Relaxed structures from a DFT study of Ge on P's site at the antiphase boundary on (110) in InP (F-43m)

They can include metastable forms and reference structures, such as a clean host or a free molecule. Learned potentials proposed many of the starting structures, and made any amorphous part.

A guest at one site (GeIn96P95, charge -1), relaxed in r2SCAN:
192
Lattice="0 11.8138 0 -12.5304 0 0 0 0 33.4291" pbc="T T T"
P -4.176 4.746 0.991
P -12.529 4.76 0.994
P -8.354 4.76 0.994
P -8.353 10.671 0.996
P -4.176 10.68 0.996
P 0 10.671 0.996
In -10.442 3.278 1.075
In -6.27 3.279 1.087
In -2.082 3.279 1.087
In -10.442 9.196 1.08
In -6.261 9.202 1.076
In -2.092 9.202 1.077
In -12.516 0.334 3.089
In -8.367 0.334 3.09
In -4.176 0.337 3.091
In -4.176 6.228 3.072
In -8.344 6.256 3.07
In -0.009 6.256 3.07
P -10.442 1.826 3.165
P -6.27 1.805 3.178
P -2.082 1.805 3.178
P -10.441 7.719 3.166
P -6.249 7.717 3.154
P -2.103 7.717 3.154
P -8.35 4.791 5.128
P -4.176 4.76 5.145
P -0.003 4.791 5.128
P -8.336 10.647 5.141
P -0.017 10.647 5.141
P -4.176 10.669 5.159
In -10.442 3.31 5.3
In -6.278 3.309 5.278
In -2.074 3.309 5.278
In -10.442 9.21 5.275
In -6.258 9.193 5.267
In -2.095 9.193 5.267
In -8.341 0.192 7.309
In -4.176 0.192 7.339
In -0.01 0.192 7.309
In -12.529 6.078 7.332
In -8.355 6.078 7.332
In -4.177 6.081 7.33
Ge -10.441 1.704 7.353
P -6.246 1.718 7.351
P -2.105 1.718 7.351
P -10.442 7.624 7.356
P -6.262 7.616 7.359
P -2.091 7.616 7.359
P -6.271 2.703 9.339
P -2.083 2.703 9.339
P -10.442 8.622 9.339
In -8.324 10.142 9.325
In -0.028 10.142 9.325
In -12.514 4.242 9.389
In -8.37 4.242 9.389
In -4.177 4.228 9.364
P -6.25 8.586 9.357
P -2.102 8.586 9.357
In -4.176 10.136 9.359
P -10.442 2.749 9.454
In -6.275 1.118 11.414
In -2.078 1.118 11.414
In -10.442 7.043 11.416
In -6.25 7.027 11.44
In -2.102 7.027 11.44
In -10.442 1.147 11.452
P -12.521 11.467 11.529
P -8.362 11.467 11.529
P -4.177 11.476 11.541
P -4.176 5.547 11.556
P -8.344 5.587 11.564
P -0.008 5.587 11.564
P -6.271 2.614 13.522
P -2.082 2.614 13.522
P -10.442 8.532 13.525
P -6.261 8.536 13.531
P -2.093 8.536 13.531
P -10.442 2.62 13.565
In -12.528 4.097 13.62
In -8.356 4.097 13.621
In -4.177 4.078 13.622
In -8.354 10.009 13.605
In -4.177 10.014 13.618
In 0.001 10.009 13.605
In -10.442 1.145 15.641
In -6.27 1.146 15.616
In -2.083 1.146 15.616
In -10.442 7.056 15.613
In -6.263 7.055 15.616
In -2.09 7.055 15.616
P -8.352 5.581 15.704
P -4.177 5.575 15.698
P -0.001 5.581 15.704
P -8.354 11.481 15.701
P -4.177 11.491 15.704
P 0.001 11.481 15.701
P -10.442 2.627 17.73
P -6.266 2.625 17.713
P -2.087 2.626 17.713
P -10.442 8.53 17.714
P -6.263 8.531 17.715
P -2.091 8.531 17.715
In -8.353 4.104 17.789
In -4.177 4.101 17.785
In 0 4.104 17.789
In -8.353 10.005 17.785
In -4.177 10.01 17.786
In -0.001 10.005 17.785
In -10.442 1.142 19.796
In -6.266 1.144 19.786
In -2.088 1.144 19.786
In -10.442 7.051 19.787
In -6.264 7.051 19.788
In -2.09 7.051 19.788
P -8.353 5.578 19.891
P -4.177 5.575 19.888
P -0.001 5.578 19.891
P -8.353 11.481 19.887
P -4.177 11.484 19.888
P 0 11.481 19.887
P -10.442 2.615 21.872
P -6.266 2.614 21.866
P -2.088 2.614 21.866
P -10.442 8.522 21.866
P -6.264 8.522 21.867
P -2.089 8.522 21.867
In -8.353 4.082 21.981
In -4.177 4.081 21.979
In 0 4.082 21.981
In -8.353 9.988 21.979
In -4.177 9.99 21.979
In -0.001 9.988 21.979
In -10.442 1.289 24.05
In -6.266 1.29 24.047
In -2.088 1.29 24.047
In -10.442 7.197 24.047
In -6.264 7.197 24.047
In -2.089 7.197 24.047
P -8.353 5.658 24.067
P -4.177 5.657 24.067
P 0 5.658 24.067
P -8.353 11.564 24.067
P -4.177 11.566 24.067
P 0 11.564 24.067
In -10.442 3.143 26.08
In -6.266 3.142 26.082
In -2.088 3.142 26.082
P -8.353 4.682 26.059
P -4.177 4.68 26.059
P 0 4.682 26.059
In -10.442 9.05 26.081
In -6.264 9.05 26.081
In -2.089 9.05 26.081
P -8.353 10.588 26.059
P -4.177 10.589 26.059
P 0 10.588 26.059
In -8.353 0.349 28.149
In 0 0.349 28.149
In -4.177 0.351 28.15
In -8.353 6.258 28.148
In -4.177 6.256 28.149
In 0 6.258 28.148
P -10.442 1.817 28.257
P -6.265 1.818 28.261
P -2.088 1.818 28.261
P -10.442 7.724 28.259
P -6.264 7.725 28.259
P -2.089 7.725 28.259
P -8.353 4.765 30.237
P -4.177 4.762 30.239
P 0 4.765 30.237
P -8.353 10.667 30.237
P -4.177 10.671 30.24
P 0 10.667 30.237
In -10.442 3.29 30.335
In -6.266 3.289 30.341
In -2.087 3.289 30.341
In -10.442 9.193 30.341
In -6.264 9.194 30.34
In -2.089 9.194 30.341
In -12.528 0.33 32.34
In -8.355 0.33 32.34
In -4.176 0.338 32.34
In -8.352 6.238 32.342
In -4.176 6.236 32.344
In -0.001 6.238 32.342
P -10.442 1.808 32.401
P -6.268 1.808 32.412
P -2.085 1.808 32.412
P -10.442 7.713 32.413
P -6.263 7.715 32.413
P -2.09 7.715 32.413

A guest at one site (GeIn96P95, charge -1), relaxed in r2SCAN:
192
Lattice="0 11.8138 0 -12.5304 0 0 0 0 33.4291" pbc="T T T"
P -8.358 4.757 1.005
P -4.172 4.757 1.004
P 0 4.765 0.96
P -8.339 10.662 0.978
P -4.192 10.662 0.977
P 0 10.668 0.993
In -10.451 3.281 1.091
In -6.265 3.287 1.089
In -2.079 3.281 1.091
In -10.434 9.203 1.071
In -6.265 9.175 1.075
In -2.096 9.203 1.071
In -8.349 0.318 3.065
In -4.181 0.318 3.065
In 0 0.34 3.078
In -8.366 6.242 3.09
In -4.165 6.242 3.09
In 0 6.237 3.062
P -10.44 7.734 3.149
P -2.09 7.734 3.149
P -10.423 1.786 3.167
P -6.265 1.799 3.173
P -2.108 1.786 3.167
P -6.265 7.706 3.17
P -8.345 4.754 5.151
P -4.186 4.754 5.151
Ge 0 4.783 5.159
P -8.351 10.668 5.151
P -4.179 10.668 5.151
P 0 10.67 5.15
In -10.451 3.296 5.276
In -6.265 3.313 5.263
In -2.079 3.296 5.276
In -10.443 9.197 5.269
In -6.265 9.2 5.269
In -2.088 9.197 5.269
In -8.339 0.171 7.337
In -4.191 0.171 7.337
In 0 0.19 7.327
In -8.368 6.094 7.319
In -4.163 6.094 7.319
In 0 6.137 7.327
P -10.42 1.694 7.365
P -6.265 1.724 7.351
P -2.11 1.694 7.366
P -6.265 7.619 7.36
P -10.44 7.654 7.39
P -2.09 7.654 7.39
P -10.449 2.698 9.343
P -6.265 2.707 9.342
P -2.082 2.698 9.343
In 0 4.272 9.345
In -8.363 4.237 9.351
In -4.167 4.237 9.351
P -10.425 8.638 9.375
P -6.265 8.59 9.357
P -2.105 8.638 9.375
In -8.331 10.15 9.378
In -4.199 10.15 9.378
In 0 10.156 9.366
In -10.443 1.135 11.424
In -6.265 1.139 11.429
In -2.088 1.135 11.424
In -10.447 7.033 11.428
In -6.265 7.014 11.429
In -2.084 7.033 11.428
P -8.36 5.559 11.545
P -4.17 5.559 11.545
P 0 5.561 11.562
P -8.349 11.486 11.557
P -4.181 11.486 11.557
P 0 11.482 11.554
P -10.444 2.621 13.534
P -6.265 2.629 13.532
P -2.086 2.621 13.534
P -10.441 8.529 13.53
P -6.265 8.524 13.523
P -2.089 8.529 13.53
In -8.358 4.097 13.621
In -4.172 4.097 13.621
In 0 4.1 13.632
In -8.352 10.003 13.619
In -4.178 10.003 13.619
In 0 10.004 13.619
In -10.442 1.145 15.621
In -6.265 1.147 15.618
In -2.089 1.145 15.621
In -10.442 7.056 15.622
In -6.265 7.054 15.618
In -2.088 7.056 15.622
P -8.355 5.58 15.702
P -4.176 5.58 15.702
P 0 5.581 15.713
P -8.352 11.484 15.703
P -4.178 11.484 15.703
P 0 11.483 15.704
P -10.442 2.624 17.716
P -6.265 2.625 17.714
P -2.088 2.624 17.716
P -10.441 8.533 17.717
P -6.265 8.53 17.714
P -2.089 8.533 17.717
In -8.354 4.101 17.788
In -4.176 4.101 17.788
In 0 4.1 17.794
In -8.352 10.008 17.79
In -4.178 10.008 17.79
In 0 10.008 17.79
In -10.441 1.143 19.789
In -6.265 1.145 19.789
In -2.089 1.143 19.789
In -6.265 7.05 19.789
In -10.442 7.051 19.79
In -2.088 7.051 19.79
P -8.354 5.575 19.888
P -4.176 5.575 19.888
P 0 5.577 19.891
P -8.352 11.483 19.889
P -4.178 11.483 19.889
P 0 11.483 19.889
P -10.442 2.614 21.866
P -6.265 2.615 21.866
P -2.088 2.614 21.866
P -10.441 8.522 21.866
P -6.265 8.52 21.866
P -2.089 8.522 21.866
In -8.354 4.082 21.982
In -4.176 4.082 21.982
In 0 4.081 21.98
In -8.353 9.989 21.981
In -4.177 9.989 21.981
In 0 9.989 21.982
In -10.441 1.291 24.049
In -6.265 1.292 24.049
In -2.088 1.291 24.049
In -10.442 7.198 24.048
In -6.265 7.197 24.049
In -2.088 7.198 24.048
P -8.354 5.658 24.067
P -4.176 5.658 24.067
P 0 5.658 24.061
P -8.353 11.566 24.065
P -4.177 11.566 24.065
P 0 11.566 24.066
In -10.442 3.143 26.082
In -6.265 3.144 26.083
In -2.088 3.143 26.082
P -8.354 4.682 26.059
P -4.176 4.682 26.059
P 0 4.682 26.052
In -6.265 9.049 26.082
In -10.441 9.051 26.08
In -2.089 9.051 26.08
P -8.352 10.589 26.057
P -4.177 10.589 26.057
P 0 10.589 26.057
In -8.352 0.349 28.148
In -4.178 0.349 28.148
In 0 0.348 28.15
In 0 6.26 28.137
In -8.355 6.258 28.151
In -4.175 6.258 28.151
P -10.441 1.815 28.257
P -6.265 1.819 28.26
P -2.089 1.815 28.257
P -10.442 7.727 28.257
P -6.265 7.724 28.26
P -2.088 7.727 28.257
P -8.357 4.762 30.237
P -4.173 4.762 30.237
P 0 4.759 30.213
P -8.351 10.67 30.236
P -4.179 10.67 30.236
P 0 10.669 30.238
In -10.443 3.285 30.339
In -6.265 3.294 30.339
In -2.087 3.285 30.339
In -10.44 9.196 30.341
In -6.265 9.192 30.344
In -2.09 9.196 30.341
In -8.349 0.339 32.336
In -4.181 0.339 32.335
In 0 0.334 32.342
In -8.359 6.231 32.347
In -4.171 6.231 32.347
In 0 6.231 32.315
P -10.441 1.809 32.411
P -6.265 1.819 32.411
P -2.089 1.809 32.411
P -10.444 7.713 32.407
P -6.265 7.699 32.407
P -2.087 7.713 32.407

A guest at one site (GeIn96P95, charge -1), relaxed in r2SCAN:
192
Lattice="0 11.8138 0 -12.5304 0 0 0 0 33.4291" pbc="T T T"
P -4.176 4.747 0.995
P -8.349 4.778 0.976
P -0.004 4.778 0.976
P -8.332 10.637 0.989
P -0.021 10.636 0.989
P -4.176 10.662 1
In -10.441 3.287 1.096
In -6.278 3.284 1.09
In -2.075 3.284 1.09
In -10.442 9.196 1.075
In -6.255 9.174 1.064
In -2.098 9.174 1.064
In -8.354 0.319 3.073
In -4.177 0.34 3.079
In 0 0.319 3.073
In -8.352 6.236 3.072
In -4.176 6.232 3.073
In -0.002 6.235 3.071
Ge -10.442 1.792 3.19
P -6.255 1.793 3.173
P -2.098 1.793 3.173
P -10.442 7.712 3.168
P -6.259 7.709 3.168
P -2.094 7.709 3.168
P -8.347 4.798 5.172
P -4.176 4.762 5.154
P -0.006 4.798 5.172
P -8.331 10.645 5.156
P -0.023 10.645 5.156
P -4.177 10.664 5.151
In -10.441 3.313 5.264
In -6.277 3.306 5.25
In -2.075 3.306 5.251
In -10.442 9.213 5.26
In -6.258 9.188 5.277
In -2.096 9.188 5.277
In -12.513 0.198 7.309
In -8.371 0.198 7.308
In -4.177 0.192 7.318
P -6.27 1.725 7.348
P -2.084 1.725 7.348
In -8.348 6.109 7.339
In -4.177 6.082 7.334
In -0.005 6.109 7.339
P -10.442 1.76 7.377
P -10.442 7.638 7.363
P -6.253 7.628 7.379
P -2.1 7.628 7.38
P -6.271 2.699 9.343
P -2.083 2.699 9.343
P -10.442 2.699 9.385
In -12.524 4.242 9.363
In -8.361 4.243 9.363
In -4.177 4.229 9.361
P -10.442 8.62 9.352
P -6.261 8.625 9.359
P -2.092 8.625 9.359
In -12.528 10.164 9.352
In -8.356 10.164 9.352
In -4.177 10.165 9.364
In -10.442 1.125 11.448
In -6.27 1.128 11.426
In -2.084 1.128 11.426
In -10.442 7.037 11.425
In -6.263 7.038 11.428
In -2.09 7.038 11.428
P -4.177 5.566 11.544
P -0.002 5.571 11.55
P -8.351 5.571 11.55
P -8.354 11.472 11.552
P -4.177 11.483 11.553
P 0 11.472 11.552
P -10.442 2.626 13.541
P -6.266 2.624 13.527
P -2.087 2.624 13.527
P -10.442 8.528 13.529
P -6.263 8.528 13.531
P -2.091 8.528 13.532
In -8.353 4.101 13.622
In -4.177 4.098 13.618
In 0 4.101 13.622
In -8.352 10.002 13.622
In -4.177 10.006 13.621
In -0.001 10.001 13.622
In -10.442 1.147 15.627
In -6.266 1.148 15.619
In -2.087 1.148 15.619
In -10.442 7.055 15.621
In -6.263 7.054 15.623
In -2.09 7.054 15.623
P -8.353 5.58 15.704
P -4.177 5.576 15.702
P 0 5.58 15.704
P -8.353 11.485 15.702
P -4.177 11.487 15.702
P 0 11.485 15.702
P -10.442 2.626 17.718
P -6.266 2.624 17.714
P -2.088 2.624 17.714
P -10.442 8.532 17.715
P -6.264 8.532 17.715
P -2.089 8.532 17.715
In -8.353 4.101 17.791
In -4.177 4.1 17.79
In 0 4.101 17.791
In -8.353 10.008 17.79
In -4.177 10.009 17.79
In 0 10.008 17.79
In -10.442 1.143 19.791
In -6.266 1.144 19.79
In -2.088 1.144 19.79
In -10.442 7.051 19.79
In -6.264 7.051 19.79
In -2.089 7.051 19.791
P -8.353 5.577 19.888
P -4.177 5.575 19.888
P 0 5.577 19.888
P -8.353 11.482 19.888
P -4.177 11.484 19.888
P 0 11.483 19.888
P -10.442 2.615 21.864
P -6.265 2.614 21.866
P -2.088 2.614 21.866
P -10.442 8.522 21.866
P -6.264 8.522 21.865
P -2.089 8.522 21.866
In -8.353 4.082 21.982
In -4.177 4.081 21.983
In 0 4.082 21.982
In -8.353 9.989 21.983
In -4.177 9.99 21.983
In 0 9.989 21.983
In -10.442 1.291 24.047
In -10.442 7.198 24.049
In -6.264 7.199 24.049
In -2.09 7.198 24.049
In -6.266 1.292 24.051
In -2.088 1.292 24.051
P -8.353 5.66 24.063
P -4.177 5.657 24.066
P -0.001 5.66 24.063
P -8.353 11.565 24.066
P -4.177 11.567 24.066
P 0 11.565 24.066
In -10.442 3.147 26.074
In -6.267 3.145 26.085
In -2.087 3.145 26.085
P -8.354 4.685 26.056
P -4.177 4.681 26.058
P 0 4.685 26.055
In -10.442 9.049 26.085
In -2.09 9.05 26.083
In -6.264 9.05 26.083
P -8.353 10.586 26.057
P -4.177 10.59 26.058
P 0 10.586 26.057
In -4.176 0.356 28.149
In -12.528 0.347 28.151
In -8.356 0.347 28.151
P -10.442 1.816 28.243
In -8.352 6.257 28.151
In -4.176 6.254 28.154
In -0.001 6.257 28.151
P -6.268 1.816 28.258
P -2.085 1.816 28.258
P -10.442 7.724 28.26
P -6.263 7.725 28.258
P -2.09 7.725 28.258
P -4.177 4.745 30.231
P -12.529 4.76 30.234
P -8.355 4.76 30.234
P -8.353 10.671 30.239
P -4.177 10.68 30.238
P 0 10.671 30.24
In -10.442 3.28 30.33
In -6.271 3.28 30.346
In -2.082 3.28 30.346
In -10.442 9.197 30.342
In -6.261 9.203 30.336
In -2.092 9.204 30.336
In -8.344 6.249 32.332
In -4.176 6.218 32.333
In -0.009 6.249 32.332
In -12.519 0.329 32.354
In -8.365 0.329 32.354
In -4.177 0.335 32.35
P -10.442 1.818 32.398
P -6.271 1.803 32.419
P -2.083 1.803 32.419
P -10.442 7.712 32.407
P -6.248 7.708 32.391
P -2.105 7.708 32.391

A guest at one site (GeIn96P95, charge -1), relaxed in r2SCAN:
192
Lattice="0 11.8138 0 -12.5304 0 0 0 0 33.4291" pbc="T T T"
P -8.344 4.744 1
P -4.185 4.744 1
Ge 0.001 4.753 0.987
P -8.35 10.659 0.998
P -4.179 10.659 0.999
P 0.001 10.663 1.001
In -10.446 3.273 1.081
In -6.264 3.292 1.074
In -2.083 3.273 1.081
In -10.442 9.182 1.077
In -6.264 9.183 1.075
In -2.087 9.182 1.076
In -8.344 0.316 3.085
In -4.185 0.316 3.085
In 0.001 0.338 3.076
In -8.365 6.242 3.062
In -4.163 6.242 3.062
In 0.001 6.248 3.064
P -10.421 1.778 3.185
P -6.265 1.802 3.171
P -2.108 1.779 3.185
P -10.437 7.734 3.196
P -6.264 7.704 3.173
P -2.092 7.735 3.196
P -8.358 4.767 5.147
P -4.171 4.767 5.147
In -10.454 3.304 5.249
In -2.075 3.304 5.249
P 0.001 4.788 5.174
P -8.335 10.672 5.174
P -4.194 10.672 5.174
P 0.001 10.676 5.159
In -6.264 3.307 5.253
In -10.431 9.223 5.27
In -6.264 9.189 5.269
In -2.098 9.223 5.271
In -8.349 0.202 7.334
In -4.18 0.202 7.334
In 0.001 0.196 7.326
In -8.361 6.092 7.322
In -4.168 6.092 7.322
In 0.001 6.098 7.346
P -10.441 1.733 7.356
P -6.265 1.74 7.36
P -2.088 1.733 7.356
P -10.442 7.638 7.362
P -6.264 7.618 7.362
P -2.086 7.639 7.362
P -6.264 8.61 9.347
P -10.443 2.704 9.352
P -6.264 2.715 9.353
P -2.086 2.704 9.352
In -8.358 4.247 9.362
In -4.171 4.247 9.362
In 0.001 4.247 9.375
P -10.44 8.616 9.353
P -2.089 8.616 9.353
In -8.351 10.154 9.361
In -4.178 10.154 9.361
In 0.001 10.155 9.359
In -10.441 1.127 11.429
In -6.264 1.131 11.428
In -2.088 1.126 11.429
In -10.442 7.037 11.43
In -6.264 7.036 11.428
In -2.087 7.037 11.431
P -8.354 5.57 11.549
P -4.175 5.57 11.549
P -8.351 11.475 11.55
P -4.178 11.475 11.55
P 0.001 11.474 11.549
P 0.001 5.57 11.56
P -10.441 2.622 13.528
P -6.264 2.623 13.528
P -2.088 2.621 13.528
P -10.44 8.531 13.529
P -6.264 8.528 13.528
P -2.088 8.531 13.53
In -8.353 4.098 13.621
In -4.175 4.098 13.621
In 0.001 4.096 13.627
In -8.352 10.005 13.623
In -4.177 10.005 13.622
In 0.001 10.005 13.623
In -10.44 1.147 15.622
In -6.264 1.148 15.622
In -2.088 1.147 15.622
In -10.441 7.055 15.622
In -6.264 7.053 15.621
In -2.088 7.055 15.622
P -8.353 5.578 15.701
P -4.175 5.578 15.701
P 0.001 5.579 15.704
P -8.352 11.486 15.702
P -4.177 11.485 15.702
P 0.001 11.486 15.702
P -10.441 2.624 17.714
P -6.264 2.626 17.714
P -2.087 2.624 17.714
P -10.441 8.533 17.713
P -6.264 8.531 17.713
P -2.088 8.533 17.713
In -8.353 4.101 17.791
In -4.175 4.101 17.791
In 0.001 4.1 17.791
In -8.352 10.008 17.791
In -4.176 10.008 17.791
In 0.001 10.008 17.791
In -10.44 1.143 19.791
In -6.264 1.145 19.792
In -2.088 1.144 19.792
In -6.264 7.05 19.791
In -10.441 7.051 19.79
In -2.088 7.051 19.79
P -8.353 5.575 19.887
P -4.175 5.576 19.887
P 0.001 5.577 19.883
P -8.352 11.483 19.886
P -4.177 11.483 19.886
P 0.001 11.483 19.887
P -10.44 2.613 21.866
P -6.264 2.616 21.866
P -2.088 2.614 21.866
P -10.44 8.523 21.863
P -6.264 8.52 21.865
P -2.088 8.523 21.863
In -12.529 4.081 21.977
In -8.353 4.082 21.985
In -4.175 4.082 21.985
In -12.529 9.989 21.984
In -8.351 9.989 21.983
In -4.177 9.989 21.983
P 0.001 5.661 24.049
In -10.442 7.201 24.049
In -2.086 7.201 24.049
In -10.441 1.291 24.053
In -6.264 1.293 24.052
In -2.087 1.291 24.053
P -8.354 5.661 24.065
P -4.174 5.661 24.065
In -6.264 7.199 24.052
P -8.351 11.566 24.063
P -4.177 11.566 24.063
P 0.001 11.565 24.065
P 0.001 4.685 26.039
In -10.444 3.144 26.086
In -6.264 3.15 26.083
In -2.085 3.144 26.086
P -8.356 4.681 26.056
P -4.173 4.681 26.056
In -10.44 9.052 26.085
In -6.264 9.05 26.088
In -2.088 9.052 26.085
P -8.351 10.591 26.056
P -4.177 10.591 26.056
P 0.001 10.589 26.058
In -8.348 0.359 28.146
In -4.18 0.36 28.146
In 0.001 6.251 28.133
In 0.001 0.354 28.153
In -8.359 6.249 28.158
In -4.169 6.249 28.158
P -10.44 1.82 28.261
P -6.264 1.83 28.259
P -2.088 1.82 28.261
P -10.442 7.723 28.256
P -6.264 7.706 28.253
P -2.086 7.723 28.256
P -8.358 4.758 30.248
P -4.171 4.758 30.248
P 0.001 4.768 30.206
P -8.335 10.663 30.217
P -4.193 10.663 30.216
P 0.001 10.67 30.234
In -10.432 9.209 30.331
In -6.264 9.174 30.334
In -2.097 9.209 30.332
In -10.452 3.284 30.355
In -6.265 3.291 30.352
In -2.077 3.284 30.356
In -8.346 0.313 32.325
In -4.183 0.312 32.325
In 0.001 0.335 32.341
In -12.529 6.238 32.329
P -10.42 1.778 32.41
P -6.264 1.797 32.415
P -2.109 1.777 32.41
In -8.366 6.239 32.354
In -4.163 6.239 32.353
P -10.438 7.735 32.391
P -6.264 7.703 32.412
P -2.09 7.734 32.391
